Relaxed structures from a DFT study of these cases:
- Ti in place of one Si atom in the top plane of the Si-terminated C54-TiSi2(111) surface; axes a < b < c
- Ti in place of one Si atom 0.6 Å below the Si-terminated C54-TiSi2(111) surface; axes a < b < c
- Ti in place of one Si atom 3.1 Å below the Si-terminated C54-TiSi2(111) surface; axes a < b < c
- Ti in place of one Si atom 4.4 Å below the Si-terminated C54-TiSi2(111) surface; axes a < b < c

They can include metastable forms, forms that only their symmetry keeps from distorting, and reference structures, such as a clean host or a free molecule. Many lattices were held, and may come from another functional. Learned potentials proposed many of the starting structures, and made any amorphous part.

A slab (35 Si and 19 Ti atoms), relaxed in rev-vdW-DF2 with the first 15 atoms held:
54
Lattice="7.6399 0 0 -3.5942 8.9087 0 0 0 24.4" pbc="T T F"
Si 1.923 2.756 5.5
Si -1.822 5.725 5.5
Si 2.073 8.695 5.5
Si 4.988 2.775 6.434
Si 1.243 5.744 6.434
Si -2.502 8.714 6.434
Ti 3.425 0.784 6.756
Ti -0.319 3.754 6.756
Ti 3.576 6.724 6.756
Ti 6.49 0.804 7.689
Ti 2.746 3.773 7.689
Ti -0.999 6.743 7.689
Si 1.183 1.783 8.011
Si 5.079 4.752 8.011
Si 1.334 7.722 8.011
Si 4.259 1.826 8.926
Si 0.511 4.799 8.925
Si 4.409 7.769 8.93
Si -1.108 2.86 9.213
Si 2.789 5.827 9.21
Si -0.955 8.798 9.217
Si 1.951 2.851 10.143
Si -1.804 5.835 10.145
Si 2.098 8.796 10.138
Ti 0.389 0.871 10.499
Ti 4.28 3.832 10.499
Ti 0.54 6.804 10.5
Ti 3.434 0.902 11.431
Ti -0.308 3.876 11.421
Ti 3.585 6.845 11.413
Si 5.781 1.842 11.719
Si 2.036 4.81 11.716
Si -1.71 7.798 11.753
Si 1.239 1.924 12.698
Si 5.117 4.869 12.687
Si 1.387 7.87 12.688
Si 3.515 2.908 13.017
Si -0.259 5.899 12.988
Si 3.664 8.882 12.987
Si -1.054 2.955 13.741
Si 2.816 5.929 13.733
Si -0.896 8.898 13.826
Ti -2.48 6.896 14.291
Ti 5.045 0.97 14.367
Ti 1.276 3.963 14.359
Ti 0.501 1.048 15.136
Ti 4.39 3.992 15.125
Ti 0.666 6.99 15.095
Si 2.986 8.069 15.538
Si 2.818 2.055 15.59
Si -0.98 5.203 15.582
Si -1.044 2.841 16.103
Si 2.801 5.713 16.092
Ti -1.147 8.544 16.249

A slab (35 Si and 19 Ti atoms), relaxed in rev-vdW-DF2 with the first 15 atoms held:
54
Lattice="7.6399 0 0 -3.5942 8.9087 0 0 0 24.4" pbc="T T F"
Si 1.923 2.756 5.5
Si -1.822 5.725 5.5
Si 2.073 8.695 5.5
Si 4.988 2.775 6.434
Si 1.243 5.744 6.434
Si -2.502 8.714 6.434
Ti 3.425 0.784 6.756
Ti -0.319 3.754 6.756
Ti 3.576 6.724 6.756
Ti 6.49 0.804 7.689
Ti 2.746 3.773 7.689
Ti -0.999 6.743 7.689
Si 1.183 1.783 8.011
Si 5.079 4.752 8.011
Si 1.334 7.722 8.011
Si 4.259 1.819 8.925
Si 0.505 4.796 8.929
Si 4.408 7.765 8.928
Si -1.109 2.859 9.204
Si 2.782 5.828 9.206
Si -0.955 8.791 9.23
Si 1.949 2.842 10.159
Si -1.821 5.86 10.169
Si 2.103 8.797 10.151
Ti 0.401 0.857 10.511
Ti 4.276 3.831 10.486
Ti 0.529 6.804 10.497
Ti 3.445 0.889 11.443
Ti -0.312 3.887 11.396
Ti 3.585 6.846 11.417
Si 5.798 1.867 11.701
Si 2.03 4.809 11.701
Si -1.708 7.809 11.84
Si 1.23 1.882 12.729
Si 5.109 4.868 12.671
Si 1.356 7.824 12.695
Si 3.489 2.932 12.963
Si -0.269 5.896 12.973
Si 3.657 8.864 13.007
Si 2.805 5.934 13.706
Si -1.008 2.989 13.811
Ti 5.034 1.018 14.137
Si -0.908 8.863 14.247
Ti 1.294 3.952 14.33
Ti -2.517 6.857 14.332
Ti 4.34 3.914 15.128
Ti 0.616 6.89 15.122
Ti 0.391 1.023 15.171
Si -0.996 4.969 15.47
Si 2.704 2.04 15.596
Si 2.882 8.05 15.635
Si 2.742 5.647 16.041
Si 6.322 2.594 16.215
Ti 4.615 0.702 16.583

A slab (35 Si and 19 Ti atoms), relaxed in rev-vdW-DF2 with the first 15 atoms held:
54
Lattice="7.6399 0 0 -3.5942 8.9087 0 0 0 24.4" pbc="T T F"
Si 1.923 2.756 5.5
Si -1.822 5.725 5.5
Si 2.073 8.695 5.5
Si 4.988 2.775 6.434
Si 1.243 5.744 6.434
Si -2.502 8.714 6.434
Ti 3.425 0.784 6.756
Ti -0.319 3.754 6.756
Ti 3.576 6.724 6.756
Ti 6.49 0.804 7.689
Ti 2.746 3.773 7.689
Ti -0.999 6.743 7.689
Si 1.183 1.783 8.011
Si 5.079 4.752 8.011
Si 1.334 7.722 8.011
Si 4.263 1.825 8.924
Si 0.516 4.802 8.931
Si 4.409 7.766 8.93
Si -1.101 2.858 9.202
Si 2.793 5.835 9.21
Si -0.951 8.796 9.217
Si 1.946 2.845 10.139
Si -1.796 5.832 10.14
Si 2.09 8.801 10.136
Ti 0.383 0.852 10.516
Ti 4.278 3.841 10.496
Ti 0.551 6.801 10.538
Ti 3.459 0.882 11.429
Ti -0.308 3.885 11.392
Ti 3.583 6.842 11.422
Si 5.8 1.853 11.722
Si 2.028 4.826 11.726
Si -1.711 7.771 11.737
Si 1.252 1.915 12.684
Si 5.108 4.876 12.691
Si 1.374 7.828 12.798
Si 3.503 2.95 12.936
Si 7.277 0.024 12.966
Si -0.235 5.865 12.997
Si 2.652 0.001 13.761
Si -1.02 2.991 13.777
Si 2.844 5.856 13.798
Ti 4.956 1.084 14.222
Ti 1.301 3.882 14.334
Ti -2.461 6.881 14.367
Ti 0.518 1.055 15.111
Ti 4.355 3.913 15.123
Ti 0.584 6.817 15.172
Ti 2.809 8.035 15.262
Si 2.794 2.006 15.493
Si -0.952 4.861 15.474
Si 6.294 2.429 16.116
Si 2.734 5.588 16.144
Si -1.053 8.556 16.117

A slab (35 Si and 19 Ti atoms), relaxed in rev-vdW-DF2 with the first 15 atoms held:
54
Lattice="7.6399 0 0 -3.5942 8.9087 0 0 0 24.4" pbc="T T F"
Si 1.923 2.756 5.5
Si -1.822 5.725 5.5
Si 2.073 8.695 5.5
Si 4.988 2.775 6.434
Si 1.243 5.744 6.434
Si -2.502 8.714 6.434
Ti 3.425 0.784 6.756
Ti -0.319 3.754 6.756
Ti 3.576 6.724 6.756
Ti 6.49 0.804 7.689
Ti 2.746 3.773 7.689
Ti -0.999 6.743 7.689
Si 1.183 1.783 8.011
Si 5.079 4.752 8.011
Si 1.334 7.722 8.011
Si 4.256 1.833 8.925
Si 0.507 4.788 8.927
Si 4.413 7.766 8.928
Si -1.102 2.848 9.231
Si 2.776 5.811 9.188
Si -0.95 8.798 9.222
Si -1.811 5.827 10.143
Si 1.966 2.882 10.153
Si 2.128 8.772 10.207
Ti 0.423 0.898 10.505
Ti 4.306 3.825 10.526
Ti 0.512 6.803 10.501
Ti 3.574 6.798 11.349
Ti 3.429 0.927 11.427
Ti -0.306 3.896 11.435
Si -1.752 7.781 11.726
Si 5.811 1.8 11.759
Si 2.038 4.83 11.752
Si 1.302 2.016 12.743
Si 5.173 4.897 12.71
Si 1.366 7.89 12.653
Si 3.563 2.964 13.013
Si -0.219 5.948 13
Ti 3.78 8.848 13.062
Si 2.916 6.066 13.721
Si 2.592 0.024 13.774
Si -0.909 2.809 13.775
Ti 4.998 0.961 14.4
Ti 1.348 4.058 14.391
Ti -2.395 6.879 14.476
Ti 4.453 4.072 15.132
Ti 0.691 7.052 15.135
Ti 0.586 1.136 15.306
Si 2.877 2.193 15.495
Si 3.046 8.14 15.54
Si -0.847 5.15 15.554
Si -1.092 2.844 16.147
Si 2.843 5.79 16.087
Si -0.854 8.773 16.151

A slab (35 Si and 19 Ti atoms), relaxed in rev-vdW-DF2 with the first 15 atoms held:
54
Lattice="7.6399 0 0 -3.5942 8.9087 0 0 0 24.4" pbc="T T F"
Si 1.923 2.756 5.5
Si -1.822 5.725 5.5
Si 2.073 8.695 5.5
Si 4.988 2.775 6.434
Si 1.243 5.744 6.434
Si -2.502 8.714 6.434
Ti 3.425 0.784 6.756
Ti -0.319 3.754 6.756
Ti 3.576 6.724 6.756
Ti 6.49 0.804 7.689
Ti 2.746 3.773 7.689
Ti -0.999 6.743 7.689
Si 1.183 1.783 8.011
Si 5.079 4.752 8.011
Si 1.334 7.722 8.011
Si 4.234 1.82 8.918
Si 4.394 7.763 8.93
Si 0.531 4.788 8.99
Si -1.124 2.839 9.202
Si -0.969 8.798 9.212
Si 2.809 5.813 9.283
Si 1.916 2.847 10.142
Si -1.821 5.859 10.131
Si 2.09 8.829 10.132
Ti 0.38 0.845 10.517
Ti 4.304 3.814 10.487
Ti 0.498 6.873 10.477
Ti 3.429 0.926 11.422
Ti -0.406 3.855 11.404
Ti 3.643 6.944 11.434
Ti 1.989 4.884 11.744
Si 5.757 1.834 11.757
Si -1.669 7.793 11.773
Si 1.231 2.05 12.658
Si 5.072 4.959 12.69
Si 1.414 7.836 12.686
Si 7.273 0.011 13.023
Si 3.524 2.979 13.002
Si -0.2 5.888 12.979
Si 2.692 0.063 13.757
Si -1.053 2.989 13.776
Si 2.93 5.987 13.82
Ti 5.026 0.991 14.36
Ti 1.284 3.992 14.445
Ti -2.405 6.973 14.383
Ti 0.502 1.087 15.141
Ti 4.387 4.041 15.175
Ti 0.644 7.014 15.154
Si 2.813 2.146 15.51
Si -0.932 5.096 15.479
Si 2.972 8.062 15.479
Si 6.488 2.752 16.137
Si -0.963 8.723 16.112
Si 2.752 5.733 16.17
